Relaxed surfaces of LaPt4Cu (P-6m2)

Miller indices refer to the conventional cell with roughly a = 5.3 Å, c = 4.3 Å. A slab's termination, or an adsorbate's site, needn't be the most stable one. Unless it was free, the lattice is the bulk crystal's, which may come from another functional.

A (10-10) slab (3 Cu, 3 La and 12 Pt atoms), relaxed in r2SCAN with the first 6 atoms held:
18
Lattice="4.3 0 0 0 5.4017 0 0 0 28.1405" pbc="T T F"
Pt 2.15 0 12.498
La 0 2.701 12.524
Pt 0 0 14.083
Pt 2.15 1.373 14.876
Pt 2.15 4.029 14.876
Cu 0 2.701 15.643
Pt 2.15 2.701 7.781
La 0 0 8.098
Pt 0 2.701 9.3
Pt 2.15 1.341 10.19
Pt 2.15 4.06 10.19
Cu 0 0 11.037
La 0 0 17.215
Pt 2.15 2.701 17.161
Pt 0 2.701 18.967
Pt 2.15 1.283 19.445
Pt 2.15 4.118 19.445
Cu 0 0 20.089

A (10-11) slab (5 Cu, 5 La and 20 Pt atoms), relaxed in r2SCAN with the first 13 atoms held:
30
Lattice="5.4017 0 0 2.7008 6.354 0 0 0 30.4136" pbc="T T F"
Pt 2.701 1.762 12.041
Pt 2.701 4.384 12.551
Cu 5.402 0.614 13.096
Pt 1.328 2.633 14.16
Pt 4.074 2.633 14.16
La 5.402 5.82 14.152
Pt 2.701 4.672 15.207
Pt 5.402 0.94 15.717
Cu 5.402 3.524 16.262
La 2.701 2.376 17.317
Pt 4.074 5.543 17.326
Pt 6.73 5.543 17.326
Pt 5.402 1.228 18.373
Pt 1.332 3.111 7.994
Pt 4.07 3.111 7.994
La 5.402 0.18 8.11
Pt 5.402 5.205 8.737
Pt 2.701 1.406 9.371
Cu 2.701 4.025 9.982
La 5.402 2.985 11
Pt 4.031 6.074 10.971
Pt 6.772 6.074 10.971
Pt 5.402 3.863 18.913
Cu 2.701 0.096 19.362
Pt 1.363 2.115 20.456
Pt 4.038 2.115 20.456
La 2.701 5.328 20.514
Pt 5.402 4.12 21.653
Pt 2.701 0.289 21.871
Cu 2.701 2.846 22.447

A (11-21) slab (10 Cu, 10 La and 40 Pt atoms), relaxed in r2SCAN with the first 14 atoms held:
60
Lattice="6.9042 0 0 -1.1301 13.7621 0 0 0 27.0756" pbc="T T F"
Pt -0.3 6.602 12.394
Pt -0.865 13.483 12.394
La 4.791 1.947 13.538
Cu 0 4.24 13.538
Pt 4.526 5.389 13.519
Pt 2.113 6.534 13.538
La 4.226 8.828 13.538
Cu -0.565 11.121 13.538
Pt 3.961 12.27 13.519
Pt 1.548 13.415 13.538
Pt 1.339 1.964 13.557
Pt 0.774 8.845 13.557
Pt 2.378 4.135 14.681
Pt 1.813 11.016 14.681
Pt 1.705 4.772 8.282
Cu 2.074 2.334 8.954
Pt 6.572 3.445 8.985
Pt 4.208 4.69 8.972
Pt 2.863 6.97 9.03
Cu 1.631 9.381 9.014
Pt -0.667 10.579 9.049
Pt 2.014 13.696 9.034
La -0.433 6.731 9.127
Pt 3.494 11.598 9.112
La -1.01 13.615 9.148
Pt 4.438 2.145 10.013
Pt 3.982 9.127 10.047
Pt -0.048 2.05 11.201
Cu 4.26 6.731 11.235
Pt -0.553 8.947 11.179
Cu 3.648 13.576 11.21
Pt 2.414 1.022 11.285
La 2.149 4.374 11.265
Pt 5.542 4.379 11.294
Pt 1.907 7.923 11.261
La 1.542 11.264 11.322
Pt 5.014 11.277 11.321
Pt 0.267 2.939 15.75
La -0.039 6.336 15.749
Pt 3.488 6.385 15.795
Cu 2.072 8.635 15.84
Pt -0.327 9.772 15.781
La -0.606 13.305 15.799
Pt 2.948 13.331 15.799
Cu 2.72 1.834 15.88
Pt 4.721 4.028 15.911
Pt 4.165 10.955 15.907
Pt 4.399 8.543 17.017
Pt 5.171 1.677 17.064
La 1.88 10.88 17.909
La 2.573 4.073 17.985
Pt 6.37 4.124 18.023
Pt 2.344 7.088 18.032
Pt 0.02 8.203 17.987
Pt 3.083 0.4 18.053
Pt 0.8 1.715 18.075
Cu 4.97 6.286 18.073
Pt 5.632 10.674 18.106
Cu 4.268 12.99 18.07
Pt -0.203 12.911 18.733

A (20-21) slab (10 Cu, 10 La and 40 Pt atoms), relaxed in r2SCAN with the first 18 atoms held:
60
Lattice="10.1557 0 0 -2.8731 10.4143 0 0 0 25.9135" pbc="T T F"
Pt 2.205 3.41 11.244
Pt 0.768 8.617 11.244
La 7.283 2.009 11.929
La 5.846 7.216 11.929
Cu 2.205 0.608 12.614
Cu 0.768 5.815 12.614
Pt 8.397 5.118 12.934
Pt 6.96 10.325 12.934
Pt 4.025 2.488 12.968
Pt 3.295 5.135 12.968
Pt 2.589 7.695 12.968
Pt 1.859 10.342 12.968
Pt 5.846 4.415 13.299
Pt 4.41 9.622 13.299
La 0.768 3.014 13.984
La -0.668 8.221 13.984
Cu 5.846 1.613 14.669
Cu 4.41 6.82 14.669
La 0.029 0.012 8.255
Cu 3.581 3.748 8.616
Cu 2.174 9.05 8.608
Pt 1.207 2.871 8.835
Pt -0.342 8.575 8.838
Pt 6.064 3.032 8.946
Pt 5.293 5.711 8.95
Pt 4.695 8.291 8.949
Pt 6.88 0.505 8.955
Pt 8.629 2.458 9.2
Pt 7.216 7.531 9.194
La 3.729 1.03 9.943
La 2.292 6.233 9.992
Cu 7.453 4.864 10.166
Cu 5.78 9.995 10.666
Pt -0.326 4.135 10.904
Pt 4.767 4.114 10.932
Pt -1.042 6.702 10.901
Pt 3.295 9.314 10.917
Pt 0.337 1.492 10.955
Pt -1.824 9.304 10.951
Pt 8.405 0.975 14.935
Pt 1.813 6.101 14.902
Pt 6.28 8.685 14.927
Pt 3.307 0.915 14.962
Pt 7.632 3.483 15.042
Pt 6.914 6.13 15.044
Pt 0.777 0.221 15.328
Pt -0.746 5.378 15.544
La 4.346 3.978 16.036
La 2.829 9.199 16.016
Cu -0.639 2.825 16.697
Cu -1.941 7.654 16.694
Pt 1.878 1.968 17
Pt 1.349 4.497 16.957
Pt 0.586 7.22 16.969
Pt -0.267 9.671 16.997
Pt 7.067 1.685 17.054
Pt 5.589 7.42 17.075
Pt 3.214 6.492 17.196
Pt 4.542 1.23 17.295
La 6.499 10.205 17.672

A (11-20) slab (5 Cu, 5 La and 20 Pt atoms), relaxed in r2SCAN with the first 12 atoms held:
30
Lattice="4.3 0 0 0 9.356 0 0 0 27.8162" pbc="T T F"
Pt 2.15 2.352 11.849
Pt 2.15 7.03 11.894
Pt 0 1.559 13.222
La 0 4.678 13.222
Cu 0 7.797 13.222
Pt 2.15 9.33 13.222
Pt 2.15 7.03 14.55
Pt 2.15 2.352 14.595
La 0 0 15.923
Cu 0 3.119 15.923
Pt 2.15 4.652 15.923
Pt 0 6.237 15.923
Cu 0 7.931 7.915
Pt 0 1.37 8.055
La 0 4.61 8.146
Pt 2.15 9.296 8.115
Pt 2.15 6.833 8.9
Pt 2.15 2.464 9.082
Pt 0 6.322 10.48
Cu 0 3.049 10.577
Pt 2.15 4.665 10.552
La 0 9.34 10.598
Pt 2.15 2.306 17.189
Pt 2.15 7.105 17.209
Pt 2.15 9.329 18.603
Pt 0 1.482 18.73
La 0 4.664 18.653
Cu 0 7.915 18.787
Pt 2.15 6.694 19.731
Pt 2.15 2.7 19.76

A (30-31) slab (7 Cu, 7 La and 28 Pt atoms), relaxed in r2SCAN with the first 18 atoms held:
42
Lattice="5.4017 0 0 2.7008 13.7221 0 0 0 25.1441" pbc="T T F"
La 0 0 10.752
Cu 2.701 4.574 10.752
Pt 1.373 6.857 10.764
Pt 4.029 6.857 10.764
Pt 5.402 9.148 10.752
Pt 2.701 2.03 11.46
La 5.402 4.042 12.218
Cu 2.701 8.616 12.218
Pt 4.029 10.899 12.23
Pt 6.775 10.899 12.23
Pt 5.402 13.19 12.218
Pt 2.701 6.072 12.926
Pt 1.328 1.219 13.696
Pt 4.074 1.219 13.696
Pt 2.701 3.511 13.684
La 5.402 8.085 13.684
Cu 2.701 12.659 13.684
Pt 2.701 10.115 14.392
Cu 5.402 10.141 7.847
Pt 4.035 12.325 7.911
Pt 6.768 12.325 7.911
Pt 5.402 0.874 8.184
La 2.701 5.716 8.162
Pt 5.402 7.734 8.518
Cu 2.701 0.702 8.759
Pt 5.402 5.118 9.181
Pt 1.351 2.866 9.31
Pt 4.051 2.866 9.31
La 2.701 9.866 9.374
Pt 5.402 11.721 10.045
Cu 5.402 2.979 15.024
Pt 1.315 5.289 15.138
Pt 4.087 5.289 15.138
La 5.402 11.97 15.151
Pt 2.701 7.527 15.291
Pt 5.402 0.499 15.893
La 2.701 2.606 16.413
Cu 5.402 7.116 16.469
Pt 4.108 9.414 16.528
Pt 6.696 9.414 16.528
Pt 2.701 11.762 16.508
Pt 5.402 4.189 17.187

A (11-22) slab (7 Cu, 7 La and 28 Pt atoms), relaxed in r2SCAN:
42
Lattice="6.9042 0 0 0 9.356 0 0 0 27.3869" pbc="T T F"
Pt 6.646 2.422 7.996
Pt 1.901 1.29 8.763
Cu 2.096 7.943 8.828
La 2.274 4.515 8.92
Pt 5.524 4.621 8.924
Pt 4.411 2.325 9.432
Pt 4.477 6.882 9.602
Pt 0.185 6.451 9.949
La 6.743 9.35 10.319
Cu 6.895 3.019 10.411
Pt 3.556 9.303 10.364
Pt 2.406 2.376 11.205
Pt 2.432 7.04 11.21
Pt 1.285 4.707 11.93
Pt 4.808 1.603 12.014
La 4.897 4.732 11.982
Cu 4.756 7.806 12.116
Pt 0.231 7.017 12.801
Pt 0.315 2.411 12.874
La 2.678 0.074 13.693
Cu 2.678 3.243 13.693
Pt 2.678 6.226 13.693
Pt 6.13 9.35 13.693
Pt 5.041 2.411 14.513
Pt 5.126 7.017 14.586
Cu 0.6 7.806 15.271
Pt 0.549 1.603 15.372
La 0.459 4.732 15.405
Pt 4.071 4.707 15.457
Pt 2.95 2.376 16.182
Pt 2.924 7.04 16.177
Cu 5.366 3.019 16.976
Pt 1.801 9.303 17.022
La 5.517 9.35 17.067
Pt 5.171 6.451 17.438
Pt 0.879 6.882 17.785
Pt 0.945 2.325 17.955
La 3.082 4.515 18.466
Pt 6.736 4.621 18.463
Pt 3.455 1.29 18.624
Cu 3.26 7.943 18.559
Pt 5.614 2.422 19.39

A (21-31) slab (7 Cu, 7 La and 28 Pt atoms), relaxed in r2SCAN with the first 14 atoms held:
42
Lattice="6.9042 0 0 3.2431 9.624 0 0 0 26.5644" pbc="T T F"
Pt 7.469 3.652 11.658
Pt 5.056 2.544 11.949
Cu 2.678 1.424 12.203
Pt 4.582 8.833 12.726
La 8.034 8.82 12.748
Pt 2.978 3.99 12.753
Pt 3.243 6.592 13.294
Pt 7.734 5.484 13.584
Cu 5.356 4.364 13.839
Pt 4.017 2.149 14.361
La 7.469 2.136 14.384
Pt 5.656 6.93 14.388
Pt 5.921 9.532 14.929
Pt 3.508 8.424 15.219
Pt 3.104 0.166 7.913
La 0.113 0.087 8.164
Pt 5.051 4.811 8.326
Pt 5.302 7.396 8.396
Cu 7.473 5.316 8.831
Pt 2.953 6.283 8.764
Pt 6.418 2.926 9.347
La 2.761 3.109 9.493
Pt 7.789 7.845 9.457
Pt 4.758 0.887 9.847
Pt 5.659 9.24 10.395
Cu 3.237 8.08 10.639
La 5.408 5.899 11.118
Pt 8.731 5.937 11.109
Pt 7.143 1.011 11.154
Cu 8.029 7.254 15.55
La 3.261 5.014 15.896
Pt 6.64 5.01 15.92
Pt 5.045 0.19 16.086
Pt 2.804 1.753 16.818
Pt 5.283 2.738 16.802
Cu 0.391 0.786 17.173
La 5.737 7.876 17.476
Pt 7.774 3.27 17.587
Pt 2.708 7.982 17.633
Pt 8.227 5.863 17.995
Pt 5.567 4.972 18.302
Cu 3.278 3.791 18.407

A (0001) slab (4 Cu, 4 La and 16 Pt atoms), relaxed in r2SCAN with the first 12 atoms held:
24
Lattice="5.4017 0 0 -2.7008 4.678 0 0 0 30.6901" pbc="T T F"
Pt 2.701 0.026 12.12
Pt 1.373 2.326 12.12
Pt 4.029 2.326 12.12
La 0 0 14.27
Cu 2.701 1.559 14.27
Pt 0 3.119 14.27
Pt 2.701 0.026 16.42
Pt 1.373 2.326 16.42
Pt 4.029 2.326 16.42
La 0 0 18.57
Cu 2.701 1.559 18.57
Pt 0 3.119 18.57
Pt 2.701 0.017 7.902
Pt 1.365 2.33 7.902
Pt 4.036 2.33 7.902
La 0 0 9.651
Cu 2.701 1.559 10.01
Pt 0 3.119 10.015
Pt 2.701 0.009 20.744
Pt 1.359 2.334 20.744
Pt 4.043 2.334 20.744
La 0 0 22.598
Cu 2.701 1.559 22.84
Pt 0 3.119 22.994

A (21-30) slab (12 Cu, 12 La and 48 Pt atoms), relaxed in r2SCAN with the first 28 atoms held:
72
Lattice="8.6 0 0 0 14.2915 0 0 0 26.2682" pbc="T T F"
Pt 2.15 3.079 11.376
Pt 6.45 3.079 11.376
La 0 10.208 11.356
La 4.3 10.208 11.356
Pt 0 7.146 11.946
Pt 4.3 7.146 11.946
Pt 2.15 5.589 12.245
Pt 6.45 5.589 12.245
Pt 2.15 12.769 12.216
Pt 6.45 12.769 12.216
Cu 0 4.083 12.535
Cu 4.3 4.083 12.535
La 0 1.021 13.124
La 4.3 1.021 13.124
Pt 2.15 8.184 13.144
Pt 6.45 8.184 13.144
Pt 0 12.25 13.714
Pt 4.3 12.25 13.714
Pt 2.15 3.581 13.984
Pt 6.45 3.581 13.984
Pt 2.15 10.693 14.013
Pt 6.45 10.693 14.013
Cu 0 9.187 14.303
Cu 4.3 9.187 14.303
La 0 6.125 14.892
La 4.3 6.125 14.892
Pt 2.15 13.288 14.912
Pt 6.45 13.288 14.912
Pt 2.152 6.577 8.24
La 8.597 14.064 8.28
Pt 0.012 10.947 8.526
Pt 2.063 3.79 8.718
Pt 2.198 9.577 8.718
Pt 6.387 2.795 8.773
Pt 4.294 11.146 8.759
Cu 8.598 8.264 8.923
Pt 6.412 9.675 8.888
Cu 4.314 8.194 8.966
La 8.446 5.182 9.629
Pt 2.051 12.215 9.596
Pt 6.564 12.264 9.586
La 4.352 5.085 9.673
Pt 0.075 2.137 9.934
Pt 4.243 1.962 10.125
Pt 6.458 7.562 10.343
Cu 4.306 13.384 10.319
Pt 2.095 0.488 10.482
Pt 6.517 0.527 10.472
Pt 2.142 7.703 10.535
Cu 8.596 13.25 10.949
Pt 4.304 3.029 15.38
Pt 8.585 3.05 15.697
Pt 6.413 8.677 15.686
Pt 2.155 1.482 15.78
Pt 2.192 8.775 15.786
Pt 6.423 1.471 15.865
Cu 4.309 14.202 16.025
Cu 8.594 0.114 16.253
La 8.495 11.236 16.625
Pt 2.245 4.107 16.718
Pt 6.345 4.175 16.691
La 4.361 11.172 16.657
Pt 0.038 8.251 17.206
Pt 2.059 6.597 17.308
Pt 4.255 8.032 17.276
Pt 6.532 6.645 17.453
Pt 6.372 13.414 17.483
Pt 2.255 13.58 17.473
Cu 8.597 5.074 17.603
Cu 4.291 5.388 17.759
La 4.241 2.136 17.964
Pt 6.41 9.533 18.124
